Relaxed point defects in Sc2WO6 (P321)

Each is one defect in a periodic cell, named by the atoms that it adds and removes. Nearby atoms may have rearranged, and its site needn't be the most stable one. Unless it was free, the lattice is the bulk crystal's, which may come from another functional.

One interstitial Cl atom (ClO54Sc18W9, charge -1), loosely relaxed in r2SCAN:
82
Lattice="8.738 0 -4.7722 -4.369 7.5673 -4.7722 4.369 7.5673 4.7722" pbc="T T T"
W 4.353 7.553 -9.519
Sc 5.679 9.856 -7.156
Sc 5.495 5.399 -7.061
Sc 1.953 7.598 -6.794
O 3.734 6.392 -6.323
O 7.379 9.324 -6.067
O 1.413 9.484 -6.064
O 5.662 11.709 -6.117
O 7.189 4.376 -5.959
O 0.159 6.697 -6.049
O 4.345 4.008 -5.942
O 5.985 6.962 -5.803
O 4.143 9.16 -5.816
W 4.449 7.541 -4.862
Sc 2.701 10.568 -4.904
Sc 2.755 5.021 -4.784
Sc -1.198 7.581 -4.752
Sc 7.655 7.669 -4.751
Sc 7.068 12.391 -4.751
Sc 7.102 2.718 -4.7
O 2.432 7.283 -4.731
O 8.705 13.437 -3.904
O 5.888 8.312 -3.789
O 4.317 6.048 -3.692
O -2.949 8.224 -3.66
O 7.464 0.854 -3.633
O 4.536 11.255 -3.597
O 2.915 3.243 -3.461
O 7.42 5.937 -3.481
O 0.131 8.52 -3.45
O 1.286 11.064 -3.465
O 5.666 3.497 -3.45
O 8.653 3.468 -3.427
O 1.316 5.572 -3.37
O -1.4 5.872 -3.378
O 8.956 8.533 -3.422
O 7.333 10.787 -3.417
O 5.888 13.52 -3.351
Cl 3.386 8.996 -3.087
Sc 1.647 7.394 -2.565
W 4.332 2.531 -2.456
W 8.783 5.122 -2.46
Sc 1.285 2.243 -2.359
Sc 5.677 5.353 -2.358
Sc 10.534 7.609 -2.353
Sc 5.717 9.867 -2.365
W 4.447 12.69 -2.406
Sc 1.341 12.938 -2.365
W -0.143 4.981 -2.265
W 0.033 10.125 -2.345
W 8.769 10.119 -2.334
O 3.034 1.735 -1.292
O 4.326 4.178 -1.318
O 7.293 4.528 -1.322
O 0.168 6.613 -1.295
O 8.925 6.633 -1.3
O 7.388 9.224 -1.318
O 1.36 9.337 -1.28
O -0.043 11.71 -1.315
O 5.707 11.757 -1.295
O 2.988 11.946 -1.342
O 1.222 4.082 -1.207
O 10.151 9.309 -1.248
O 11.78 6.662 -1.053
O 3.088 6.761 -1.089
O 5.812 6.952 -1.061
O 1.472 14.517 -1.071
O -0.163 1.564 -1.046
O 4.439 9.303 -0.784
Sc 2.818 4.762 -0.036
W 4.364 7.593 0.028
Sc 7.566 7.589 0.019
Sc 2.773 10.382 0.042
O 4.244 5.994 1.082
O 3.046 8.485 1.079
O 5.854 8.191 1.154
O 2.911 3.185 1.31
O 1.425 5.835 1.276
O 7.416 5.911 1.312
O 8.926 8.545 1.337
O 1.298 11.044 1.38
O 4.216 10.965 1.434

One interstitial Cl atom (ClO54Sc18W9, charge +3), loosely relaxed in r2SCAN:
82
Lattice="8.738 0 -4.7722 -4.369 7.5673 -4.7722 4.369 7.5673 4.7722" pbc="T T T"
Sc 5.562 9.748 -7.348
Sc 1.961 7.616 -7.228
Sc 5.72 5.383 -7.075
O 7.326 4.437 -6.067
O 1.319 9.214 -6.109
O 7.26 9.377 -6.058
O 5.682 11.782 -6.06
O 4.452 4.1 -5.969
O 0.251 6.658 -5.995
O 4.053 9.078 -5.982
O 3.078 6.602 -5.849
O 5.82 6.992 -5.809
Sc 2.469 10.256 -4.891
Sc 7.103 2.829 -4.781
Sc 2.796 4.82 -4.789
W 4.33 7.615 -4.785
Sc 7.586 7.726 -4.837
Cl 5.486 10.801 -4.775
Sc -1.154 7.636 -4.731
Sc 7.444 12.425 -4.585
O -2.867 8.237 -3.764
O 5.74 8.432 -3.756
O 3.003 8.527 -3.753
O 4.292 11.061 -3.76
O 7.539 0.992 -3.749
O 4.205 6.042 -3.705
O 8.661 13.659 -3.627
O 2.919 3.159 -3.508
O 8.657 3.523 -3.488
O 1.422 5.828 -3.461
O -1.334 5.914 -3.469
O 7.224 5.981 -3.53
O 1.228 11.033 -3.458
O 5.644 3.464 -3.424
O 0.148 8.54 -3.41
O 8.915 8.517 -3.407
O 5.825 13.306 -3.424
O 7.368 10.735 -3.209
W 8.497 5.177 -2.558
W 4.325 2.454 -2.483
Sc 1.284 2.291 -2.445
W 0.019 5.087 -2.403
Sc 10.501 7.501 -2.376
W -0.036 10.109 -2.362
Sc 1.342 12.862 -2.412
Sc 5.471 5.324 -2.297
Sc 1.806 7.587 -2.344
W 8.885 10.108 -2.313
W 4.448 12.772 -2.239
Sc 5.851 9.611 -2.057
O 2.993 1.66 -1.371
O 7.279 4.391 -1.353
O 3.003 11.86 -1.421
O 4.331 4.01 -1.263
O 1.299 4.116 -1.341
O 8.862 6.588 -1.347
O 0.166 6.661 -1.296
O 1.314 9.337 -1.255
O 10.246 9.271 -1.276
O 5.642 11.609 -1.336
O 0.001 11.698 -1.271
O -0.107 1.602 -1.11
O 3.114 6.59 -1.079
O 5.814 6.99 -1.117
O 4.155 9.127 -1.058
O 7.545 9.22 -1.144
O 1.482 14.433 -1.072
O 11.841 6.628 -1.028
Sc 2.755 4.738 -0.024
Sc 7.585 7.503 0.019
Sc 2.774 10.331 0.001
W 4.344 7.539 0.052
O 4.234 5.957 1.074
O 5.806 8.208 1.066
O 3.051 8.454 1.077
O 2.865 3.17 1.333
O 1.359 5.728 1.346
O 8.969 8.463 1.274
O 1.317 11.06 1.339
O 4.308 11.06 1.285
O 7.462 5.864 1.357
W 4.411 7.612 4.655

One interstitial Cl atom (ClO54Sc18W9, charge +5), loosely relaxed in r2SCAN:
82
Lattice="8.738 0 -4.7722 -4.369 7.5673 -4.7722 4.369 7.5673 4.7722" pbc="T T T"
Sc 5.541 5.45 -7.33
Sc 1.915 7.57 -7.316
Sc 5.637 9.794 -7.126
O 4.436 4.149 -6.164
O 1.406 9.23 -6.085
O 5.649 11.644 -6.088
O 7.238 4.52 -6.034
O 3.064 6.599 -5.855
O 5.824 6.9 -5.879
O 4.182 9.101 -5.848
O 0.211 6.768 -5.676
Sc 3.002 4.649 -4.882
Sc 2.69 10.292 -4.887
Sc 7.063 2.838 -4.759
W 4.432 7.526 -4.792
Sc 7.608 7.515 -4.804
Sc -1.571 7.757 -4.73
Sc 6.98 12.368 -4.683
Cl 1.189 7.258 -4.6
O 7.349 1.038 -3.809
O 4.262 5.943 -3.746
O 1.481 6.049 -3.692
O 0.322 8.123 -3.696
O 5.838 8.206 -3.733
O 3.036 8.409 -3.719
O 8.366 13.66 -3.692
O -3.137 8.203 -3.65
O 2.945 3.159 -3.466
O 8.706 3.443 -3.498
O 7.38 5.853 -3.476
O 8.905 8.529 -3.529
O -1.382 10.598 -3.477
O 4.332 10.857 -3.496
O 5.624 3.459 -3.439
O -1.337 5.991 -3.449
O 7.249 10.716 -3.443
O 1.287 10.954 -3.39
O 5.686 13.346 -3.366
Sc 10.463 7.552 -2.47
W 8.795 10.1 -2.481
W 4.381 12.307 -2.478
Sc 1.288 2.359 -2.432
W 4.367 2.507 -2.387
W 8.734 5.023 -2.425
Sc 1.421 12.966 -2.398
W -0.158 5.106 -2.269
Sc 5.652 5.342 -2.322
Sc 5.758 9.602 -2.266
W -0.018 10.33 -2.2
Sc 2.158 7.769 -1.989
O 1.33 4.253 -1.435
O 0.313 6.696 -1.376
O -1.268 9.154 -1.413
O 10.173 9.37 -1.4
O 2.957 1.726 -1.31
O 7.295 4.396 -1.299
O 8.929 6.61 -1.343
O 7.486 9.312 -1.264
O 5.647 11.649 -1.286
O 2.958 11.992 -1.287
O 4.407 4.012 -1.231
O 4.076 9.009 -1.156
O 1.347 9.434 -1.23
O -0.101 11.822 -1.238
O -0.167 1.64 -1.119
O 11.7 6.651 -1.097
O 5.892 6.994 -1.065
O 1.331 14.477 -1.06
O 3.261 6.47 -1.047
W 12.921 7.624 -0.125
Sc 2.787 4.717 -0.003
Sc 7.684 7.571 -0.018
W 4.469 7.517 0.109
Sc 2.838 10.367 0.051
O 3.111 8.472 1.047
O 4.274 5.959 1.123
O 5.859 8.261 1.09
O 1.279 11.104 1.22
O 1.409 5.76 1.27
O 4.334 11.181 1.293
O 7.496 5.917 1.424
O 8.939 8.463 1.359

One interstitial Cl atom (ClO54Sc18W9, atomic moments summing to 0.9 μB), loosely relaxed in r2SCAN:
82
Lattice="8.738 0 -4.7722 -4.369 7.5673 -4.7722 4.369 7.5673 4.7722" pbc="T T T"
W 4.374 7.566 -9.516
Sc 5.685 9.877 -7.166
Sc 5.563 5.334 -7.099
Sc 1.861 7.638 -6.934
O 3.551 6.393 -6.278
O 0.153 6.687 -6.057
O 7.377 9.311 -6.076
O 1.432 9.52 -6.075
O 5.654 11.723 -6.11
O 4.359 4.024 -5.971
O 7.21 4.364 -5.989
O 5.94 6.945 -5.853
O 4.195 9.192 -5.805
O 2.483 7.368 -4.897
W 4.483 7.57 -4.88
Sc 2.736 10.604 -4.886
Sc 2.76 4.913 -4.754
Sc 7.653 7.662 -4.752
Sc 7.098 2.728 -4.704
Sc -1.173 7.581 -4.732
Sc 7.081 12.387 -4.747
O 5.884 8.292 -3.781
O 8.677 13.477 -3.816
O 4.273 6.067 -3.725
O -2.931 8.245 -3.668
O 7.468 0.884 -3.644
O 4.501 11.212 -3.573
O 2.907 3.223 -3.46
O 5.649 3.525 -3.468
O 7.413 5.946 -3.49
O 1.292 11.055 -3.454
O 4.574 0.988 -3.42
O 8.655 3.483 -3.436
O 1.345 5.647 -3.362
O -1.376 5.857 -3.388
O 0.163 8.509 -3.433
O 8.956 8.524 -3.426
O 7.326 10.771 -3.421
O 5.843 13.499 -3.392
Cl 3.326 8.919 -3.118
W 8.776 5.129 -2.459
W 4.357 2.565 -2.426
Sc 5.669 5.392 -2.389
Sc 1.593 7.394 -2.369
Sc 5.702 9.861 -2.36
W 4.43 12.678 -2.398
Sc 1.336 12.93 -2.351
Sc 1.315 2.218 -2.339
W -0.107 4.937 -2.298
Sc 10.551 7.601 -2.341
W 0.028 10.128 -2.347
W 8.758 10.096 -2.34
O 3.055 1.737 -1.281
O 4.319 4.198 -1.329
O 7.276 4.544 -1.337
O 8.924 6.645 -1.304
O 7.386 9.235 -1.306
O 10.146 9.31 -1.251
O -0.035 11.701 -1.296
O 5.702 11.746 -1.295
O 2.979 11.941 -1.334
O 1.244 4.083 -1.223
O 0.133 6.578 -1.247
O 1.35 9.328 -1.248
O 3.092 6.741 -1.05
O 5.816 6.964 -1.06
O -0.155 1.569 -1.043
O 11.808 6.655 -1.043
O 1.477 14.502 -1.045
O 4.414 9.289 -0.812
Sc 2.822 4.784 -0.018
Sc 7.587 7.585 0.025
Sc 2.759 10.362 0.029
W 4.387 7.596 0.05
O 4.252 5.993 1.093
O 3.063 8.489 1.092
O 5.866 8.186 1.16
O 2.928 3.191 1.314
O 1.427 5.84 1.282
O 7.406 5.895 1.311
O 1.302 11.033 1.371
O 4.261 10.96 1.407

One interstitial Cl atom (ClO54Sc18W9, charge +2, atomic moments summing to 0.8 μB), loosely relaxed in r2SCAN:
82
Lattice="8.738 0 -4.7722 -4.369 7.5673 -4.7722 4.369 7.5673 4.7722" pbc="T T T"
Sc 5.623 9.778 -7.286
Sc 1.938 7.599 -7.168
Sc 5.701 5.346 -7.119
O 5.807 11.817 -6.259
O 7.316 4.418 -6.074
O 1.361 9.276 -6.09
O 7.32 9.341 -6.089
O 4.418 4.087 -6.002
O 0.236 6.707 -5.953
O 4.096 9.013 -6.02
O 3.088 6.576 -5.834
O 5.838 6.939 -5.829
Sc 2.584 10.277 -4.866
Sc 7.095 2.793 -4.801
Sc 2.823 4.809 -4.752
W 4.374 7.589 -4.796
Sc 7.58 7.714 -4.845
Cl 5.138 11.087 -4.782
Sc -1.184 7.643 -4.701
Sc 7.335 12.399 -4.66
O 7.47 0.952 -3.762
O 5.77 8.366 -3.755
O 3.031 8.505 -3.772
O 4.234 6.023 -3.696
O -2.911 8.24 -3.729
O 8.627 13.611 -3.667
O 7.255 5.957 -3.57
O 2.922 3.139 -3.487
O 5.642 3.444 -3.451
O 8.68 3.497 -3.521
O 1.427 5.81 -3.451
O -1.336 5.908 -3.459
O 1.263 11.043 -3.47
O 0.17 8.538 -3.428
O 8.914 8.522 -3.446
O 5.794 13.321 -3.355
O 7.34 10.757 -3.313
O 4.217 10.943 -3.285
W 8.575 5.167 -2.626
W 4.339 2.455 -2.455
Sc 1.285 2.266 -2.429
W 0.019 5.075 -2.386
Sc 10.507 7.537 -2.393
Sc 1.811 7.575 -2.38
W 0.007 10.113 -2.367
Sc 1.336 12.889 -2.408
Sc 5.551 5.295 -2.329
W 8.811 10.097 -2.34
Sc 5.769 9.727 -2.189
W 4.421 12.764 -2.148
O 7.315 4.392 -1.402
O 8.88 6.578 -1.375
O 3.003 1.675 -1.336
O 4.334 4.044 -1.289
O 1.301 4.112 -1.33
O 0.17 6.657 -1.309
O 1.368 9.341 -1.284
O 10.197 9.278 -1.296
O 0.007 11.693 -1.28
O 2.955 11.971 -1.262
O 7.472 9.216 -1.224
O 5.662 11.663 -1.234
O -0.122 1.595 -1.094
O 3.111 6.623 -1.078
O 11.822 6.636 -1.056
O 5.828 6.911 -1.075
O 1.462 14.461 -1.068
O 4.205 9.135 -1.041
Sc 2.788 4.746 -0.042
W 4.372 7.538 0.032
Sc 7.597 7.493 0.007
Sc 2.777 10.324 0.037
O 4.223 5.963 1.079
O 5.832 8.192 1.074
O 3.081 8.46 1.085
O 1.349 5.805 1.226
O 2.901 3.178 1.314
O 8.948 8.455 1.304
O 1.309 11.034 1.337
O 4.313 11.045 1.304
O 7.473 5.85 1.377
W 4.379 7.593 4.69

One interstitial Cl atom (ClO54Sc18W9, charge +4, atomic moments summing to 0.9 μB), loosely relaxed in r2SCAN:
82
Lattice="8.738 0 -4.7722 -4.369 7.5673 -4.7722 4.369 7.5673 4.7722" pbc="T T T"
Sc 1.939 7.53 -7.406
Sc 5.55 5.467 -7.304
Sc 5.604 9.836 -7.101
O 4.472 4.141 -6.145
O 1.406 9.169 -6.096
O 5.614 11.684 -6.072
O 7.227 4.472 -6.032
O 3.15 6.544 -5.951
O 7.361 9.31 -6.018
O 5.824 6.912 -5.85
O 0.133 6.646 -5.841
O 4.175 9.101 -5.815
Sc 3.014 4.583 -4.891
Sc 2.651 10.282 -4.87
Cl 1.217 7.041 -4.79
Sc 7.592 7.566 -4.806
Sc 7.081 12.321 -4.768
Sc 7.073 2.794 -4.744
W 4.436 7.549 -4.737
Sc -1.393 7.841 -4.572
O 7.419 1.017 -3.803
O 4.239 5.932 -3.757
O 2.956 8.34 -3.767
O 1.471 5.926 -3.736
O 5.81 8.217 -3.688
O 8.407 13.649 -3.708
O -3.075 8.22 -3.618
O 2.959 3.12 -3.463
O 8.678 3.472 -3.491
O 7.362 5.891 -3.468
O 8.921 8.526 -3.515
O 4.321 10.845 -3.509
O 5.705 13.311 -3.45
O 5.637 3.442 -3.427
O -1.303 5.986 -3.432
O 7.282 10.728 -3.43
O 1.293 10.999 -3.413
O 0.114 8.484 -3.246
W 8.828 10.1 -2.49
W 4.368 12.333 -2.53
Sc 1.308 2.321 -2.428
W 4.385 2.476 -2.374
W 8.713 5.053 -2.418
Sc 10.494 7.549 -2.448
Sc 1.363 12.922 -2.367
W -0.162 5.052 -2.258
Sc 5.647 5.332 -2.331
W -0.047 10.198 -2.32
Sc 5.784 9.675 -2.243
Sc 1.916 7.786 -2.06
O 1.352 4.243 -1.44
O 10.192 9.359 -1.393
O 2.986 1.715 -1.295
O 7.277 4.392 -1.301
O 0.259 6.641 -1.317
O 8.92 6.636 -1.341
O 7.501 9.331 -1.252
O 5.665 11.679 -1.321
O -0.073 11.768 -1.3
O 2.969 11.97 -1.319
O 4.398 4.016 -1.247
O 1.361 9.463 -1.171
O -0.127 1.637 -1.103
O 3.17 6.567 -1.07
O 11.788 6.662 -1.122
O 5.867 6.983 -1.085
O 4.138 9.084 -1.138
O 1.448 14.49 -1.01
Sc 2.79 4.779 -0.008
Sc 7.644 7.577 -0.016
Sc 2.827 10.367 0.017
W 4.43 7.549 0.055
O 4.277 5.979 1.081
O 5.844 8.259 1.072
O 3.115 8.49 1.058
O 1.292 11.121 1.238
O 2.903 3.124 1.31
O 1.401 5.773 1.284
O 8.95 8.454 1.329
O 4.332 11.14 1.315
O 7.469 5.898 1.39
W 4.304 7.604 4.632

One interstitial Cl atom (ClO108Sc36W18, charge +1), loosely relaxed in r2SCAN:
163
Lattice="8.738 0 -9.5444 -4.369 7.5673 -9.5444 4.369 7.5673 9.5444" pbc="T T T"
O 3.087 6.628 -15.377
O 5.822 6.918 -15.398
O 4.208 9.146 -15.406
W 4.367 7.571 -14.335
O 5.825 8.23 -13.279
O 3.052 8.479 -13.29
O 4.246 6 -13.238
Sc 5.653 9.787 -12.014
Sc 5.665 5.3 -11.915
Sc 1.799 7.549 -11.93
O 5.801 11.739 -11.133
O 0.176 6.623 -10.851
O 1.355 9.312 -10.859
O 7.347 9.279 -10.866
O 4.333 4.082 -10.827
O 7.287 4.395 -10.847
O 4.126 9.02 -10.774
O 3.059 6.586 -10.624
O 5.825 6.885 -10.602
Sc -1.147 7.565 -9.553
W 4.358 7.562 -9.589
Sc 2.636 10.295 -9.607
Sc 7.113 2.79 -9.538
Sc 2.762 4.781 -9.544
Sc 7.558 7.601 -9.542
Cl 5.018 11.263 -9.527
Sc 7.247 12.408 -9.502
O 7.456 0.937 -8.466
O 4.217 5.996 -8.487
O -2.911 8.255 -8.484
O 5.767 8.316 -8.523
O 3.032 8.486 -8.549
O 8.619 13.575 -8.461
O 2.899 3.143 -8.243
O 5.633 3.454 -8.234
O 8.678 3.467 -8.247
O 1.409 5.795 -8.238
O -1.339 5.889 -8.239
O 7.363 5.905 -8.239
O 0.17 8.517 -8.242
O 8.897 8.531 -8.223
O 1.278 11.039 -8.244
O 7.338 10.781 -8.142
O 5.777 13.368 -8.059
O 4.18 10.934 -7.925
W 4.338 2.523 -7.169
W 0.012 5.047 -7.164
W 8.713 5.056 -7.171
Sc 5.639 5.329 -7.16
Sc 1.79 7.571 -7.175
W -0.003 10.085 -7.159
W 8.801 10.121 -7.152
Sc 5.709 9.772 -7.05
W 4.389 12.742 -6.896
O 2.999 1.692 -6.073
O 5.747 1.777 -6.075
O 1.285 4.099 -6.089
O 4.3 4.109 -6.086
O 10.013 4.125 -6.097
O -1.435 4.41 -6.076
O 7.269 4.401 -6.097
O 0.181 6.629 -6.088
O 8.882 6.637 -6.098
O -1.35 9.261 -6.083
O 1.4 9.34 -6.086
O 10.168 9.323 -6.068
O -0.032 11.683 -6.085
O 7.424 9.294 -6.037
O 5.659 11.686 -5.97
O 8.761 11.683 -6.036
O 2.908 12.026 -5.959
O 5.8 6.955 -5.88
O 4.558 14.282 -5.925
O 3.069 6.653 -5.847
O 4.204 9.156 -5.809
Sc 7.08 2.764 -4.811
Sc 2.743 4.798 -4.79
Sc -1.147 7.558 -4.78
W 4.364 7.562 -4.768
Sc 7.579 7.658 -4.827
Sc 2.75 10.322 -4.741
Sc 7.199 12.344 -4.723
O 4.214 5.975 -3.723
O 5.806 8.236 -3.707
O 3.062 8.471 -3.695
O 8.676 3.461 -3.56
O 10.075 5.83 -3.581
O 7.28 5.904 -3.598
O 4.533 0.933 -3.459
O 2.892 3.163 -3.479
O 5.612 3.449 -3.476
O -0.058 3.468 -3.461
O 1.394 5.803 -3.459
O -1.361 5.882 -3.46
O 0.168 8.502 -3.453
O -1.431 10.708 -3.509
O 1.279 11.026 -3.451
O 8.901 8.496 -3.449
O 7.292 10.719 -3.433
O 4.306 11.017 -3.444
O 10.024 11.004 -3.438
O 5.787 13.343 -3.448
O 3.02 13.465 -3.444
W 8.612 5.113 -2.626
Sc 1.27 2.267 -2.38
W 4.329 2.508 -2.416
W -0.008 5.061 -2.379
Sc 5.579 5.307 -2.358
Sc 10.504 7.541 -2.38
Sc 1.776 7.565 -2.366
Sc 5.669 9.809 -2.375
W -0.008 10.082 -2.39
W 8.742 10.067 -2.356
W 4.374 12.609 -2.379
Sc 1.298 12.891 -2.389
O 7.269 4.373 -1.466
O 8.866 6.552 -1.372
O 2.993 1.681 -1.321
O 1.279 4.121 -1.308
O 4.305 4.086 -1.298
O 0.152 6.637 -1.301
O 7.39 9.221 -1.289
O 1.389 9.335 -1.297
O 10.137 9.293 -1.287
O -0.04 11.675 -1.295
O 5.647 11.667 -1.297
O 2.916 11.969 -1.303
O -0.157 1.597 -1.064
O 3.093 6.633 -1.071
O 4.237 9.132 -1.059
O 1.44 14.471 -1.063
O 11.801 6.664 -1.034
O 5.83 6.869 -1.048
W 0.023 0.037 -0.002
Sc 2.749 4.79 0.01
Sc 7.598 7.514 0.01
W 4.379 7.554 0.014
Sc 2.788 10.341 -0.016
O 4.221 5.975 1.081
O 5.832 8.198 1.079
O 3.083 8.476 1.069
O 2.918 3.174 1.312
O 1.382 5.807 1.296
O 8.906 8.489 1.328
O 1.319 11.033 1.311
O 4.322 11.024 1.305
O 7.457 5.861 1.391
Sc 1.293 2.268 2.385
Sc 5.681 5.326 2.386
Sc 1.767 7.562 2.379
Sc 10.565 7.619 2.405
Sc 5.643 9.795 2.385
Sc 1.326 12.908 2.401
O 3.056 6.64 3.699
O 5.791 6.905 3.731
O 4.215 9.149 3.721
Sc 2.781 4.762 4.734
W 4.327 7.558 4.778
Sc 7.49 7.631 4.85
Sc 2.763 10.357 4.784
O 3.043 8.479 5.846
O 4.19 5.975 5.853
O 5.765 8.235 5.873
